Relaxed crystal structures

Cd2Ru(CN)6 (P-31m), relaxed in r2SCAN+rVV10:
{"group": "P-31m", "cell": {"a": 6.315, "c": 6.611}, "sites": [["Cd", "2c", "1/3", "2/3", 0], ["Ru", "1b", 0, 0, 0.5], ["C", "6k", 0.2512, 0, 0.3163], ["N", "6k", 0.3882, 0, 0.1964]]}

Pb2Ru(CN)6 (P-3), relaxed in r2SCAN+rVV10:
{"group": "P-3", "cell": {"a": 7.254, "c": 5.429}, "sites": [["Pb", "2d", "1/3", "2/3", 0.3927], ["Ru", "1a", 0, 0, 0], ["C", "6g", 0.2544, 0.0629, 0.2056], ["N", "6g", 0.4059, 0.0934, 0.3158]]}

Mg2Ru(CN)6 (P-31m), relaxed in r2SCAN+rVV10:
{"group": "P-31m", "cell": {"a": 5.919, "c": 6.784}, "sites": [["Mg", "2c", "1/3", "2/3", 0], ["Ru", "1b", 0, 0, 0.5], ["C", "6k", 0.2601, 0, 0.3129], ["N", "6k", 0.3887, 0, 0.1818]]}

Be2Ru(CN)6 (Immm), relaxed in r2SCAN+rVV10:
{"group": "Immm", "cell": {"a": 8.477, "b": 7.411, "c": 8.907}, "sites": [["Be", "4f", 0.3582, 0.5, 0], ["Ru", "2a", 0, 0, 0], ["C", "4i", 0, 0, 0.2215], ["N", "4i", 0, 0, 0.3535], ["C", "8n", 0.1645, 0.1961, 0], ["N", "8n", 0.254, 0.3146, 0]]}

Sr3Ru(CN)4 (Cm), relaxed in r2SCAN+rVV10:
{"group": "Cm", "cell": {"a": 6.876, "b": 8.58, "c": 7.397, "beta": 112.81}, "sites": [["Sr", "2a", 0, 0, 0], ["Sr", "4b", 0.1286, 0.2325, 0.5493], ["Ru", "2a", 0.5921, 0, 0.1969], ["C", "2a", 0.39, 0, 0.3152], ["C", "2a", 0.8106, 0, 0.4502], ["C", "4b", 0.0474, 0.3543, 0.983], ["N", "2a", 0.284, 0, 0.4156], ["N", "2a", 0.9129, 0, 0.629], ["N", "4b", 0.013, 0.2854, 0.8319]]}

Ca3Ru(CN)4 (R3m), relaxed in r2SCAN+rVV10:
{"group": "R3m", "cell": {"a": 9.102, "c": 7.953}, "sites": [["Ca", "9b", 0.1436, 0.8564, 0], ["Ru", "3a", 0, 0, 0.4617], ["C", "3a", 0, 0, 0.22], ["C", "9b", 0.1022, 0.8978, 0.5949], ["N", "3a", 0, 0, 0.0655], ["N", "9b", 0.1582, 0.8418, 0.6991]]}

Sr3Ru(CN)4 (R3m), relaxed in r2SCAN+rVV10:
{"group": "R3m", "cell": {"a": 9.255, "c": 8.678}, "sites": [["Sr", "9b", 0.1477, 0.8523, 0], ["Ru", "3a", 0, 0, 0.501], ["C", "3a", 0, 0, 0.2764], ["C", "9b", 0.1029, 0.8971, 0.6138], ["N", "3a", 0, 0, 0.1355], ["N", "9b", 0.1609, 0.8391, 0.704]]}

Sr3Ru(CN)4 (P1), relaxed in r2SCAN+rVV10:
{"group": "P1", "cell": {"a": 7.273, "b": 6.821, "c": 6.825, "alpha": 100.55, "beta": 119.94, "gamma": 119.77}, "sites": [["Ru", "1a", 0, 0, 0], ["Sr", "1a", 0.7462, 0.767, 0.3447], ["Sr", "1a", 0.2195, 0.5262, 0.5683], ["Sr", "1a", 0.6583, 1.2904, 0.8013], ["C", "1a", 0.1191, -0.1015, 0.2486], ["C", "1a", 1.203, 0.2234, 0.9172], ["C", "1a", 0.7716, 0.0261, 0.0493], ["C", "1a", 0.9447, 0.719, 0.7749], ["N", "1a", 0.9239, 0.5489, 0.6505], ["N", "1a", 1.3155, 0.3083, 0.8297], ["N", "1a", 0.6339, 0.0271, 0.1004], ["N", "1a", 1.138, 0.7724, 1.3518]]}

Ca3Ru(CN)4 (P1), relaxed in r2SCAN+rVV10:
{"group": "P1", "cell": {"a": 7.028, "b": 6.504, "c": 6.624, "alpha": 100.39, "beta": 121.49, "gamma": 119.15}, "sites": [["Ru", "1a", 0, 0, 0], ["Ca", "1a", 0.7546, 0.7599, 0.3515], ["Ca", "1a", 0.2151, 0.5159, 0.5771], ["Ca", "1a", 0.6633, 0.2838, 0.8047], ["C", "1a", 0.1221, 0.8925, 0.259], ["C", "1a", 0.2141, 0.2265, 0.9187], ["C", "1a", 0.764, 0.018, 0.0576], ["C", "1a", 0.9358, 0.6999, 0.7698], ["N", "1a", 0.9178, 0.5207, 0.6498], ["N", "1a", 0.3377, 0.31, 0.8348], ["N", "1a", 0.6282, 0.0016, 0.1241], ["N", "1a", 0.1354, 0.7563, 0.3626]]}

Ca3Ru(CN)4 (P-1), relaxed in r2SCAN+rVV10:
{"group": "P-1", "cell": {"a": 5.35, "b": 6.2, "c": 6.497, "alpha": 112.06, "beta": 107.43, "gamma": 100.71}, "sites": [["Ca", "1a", 0, 0, 0], ["Ca", "2i", 0.4591, 0.6692, 0.3007], ["Ru", "1g", 0, 0.5, 0.5], ["C", "2i", 0.0995, 0.3941, 0.7507], ["C", "2i", 0.3318, 0.7945, 0.6768], ["N", "2i", 0.178, 0.3226, 0.8995], ["N", "2i", 0.4601, 0.0379, 0.2598]]}

Ca3Ru(CN)4 (P-1), relaxed in LDA:
{"group": "P-1", "cell": {"a": 5.258, "b": 6.098, "c": 6.394, "alpha": 112.69, "beta": 107.09, "gamma": 100.14}, "sites": [["Ca", "1a", 0, 0, 0], ["Ca", "2i", 0.4589, 0.6693, 0.3], ["Ru", "1g", 0, 0.5, 0.5], ["C", "2i", 0.0985, 0.3932, 0.7509], ["C", "2i", 0.3322, 0.7944, 0.6775], ["N", "2i", 0.1796, 0.3217, 0.9021], ["N", "2i", 0.457, 0.0372, 0.2597]]}

Sr3Ru(CN)4 (P-1), relaxed in r2SCAN+rVV10:
{"group": "P-1", "cell": {"a": 5.512, "b": 6.606, "c": 6.763, "alpha": 111.2, "beta": 108.1, "gamma": 100.97}, "sites": [["Sr", "1a", 0, 0, 0], ["Sr", "2i", 0.4476, 0.6724, 0.2904], ["Ru", "1g", 0, 0.5, 0.5], ["C", "2i", 0.0937, 0.3965, 0.7399], ["C", "2i", 0.3172, 0.7833, 0.6723], ["N", "2i", 0.1517, 0.3206, 0.8799], ["N", "2i", 0.5132, 0.948, 0.7363]]}

Sr3Ru(CN)4 (P1), relaxed in r2SCAN+rVV10:
{"group": "P1", "cell": {"a": 5.32, "b": 7.539, "c": 6.325, "alpha": 115.26, "beta": 106.53, "gamma": 101.25}, "sites": [["Ru", "1a", 0, 0, 0], ["Sr", "1a", 0.4223, 0.6151, -0.0556], ["Sr", "1a", 0.6722, 0.2018, 0.5363], ["Sr", "1a", 0.1055, 0.7669, 0.467], ["C", "1a", 0.0468, 0.2595, 0.2964], ["C", "1a", 1.2423, 1.1516, 0.9017], ["C", "1a", 0.7144, -0.1224, -0.3358], ["C", "1a", -0.0259, 0.7416, -0.008], ["N", "1a", 0.0717, 0.4256, 0.4692], ["N", "1a", 0.5942, 0.8029, 0.431], ["N", "1a", 0.3407, 0.2121, -0.2152], ["N", "1a", -0.0851, 0.5619, -0.0422]]}
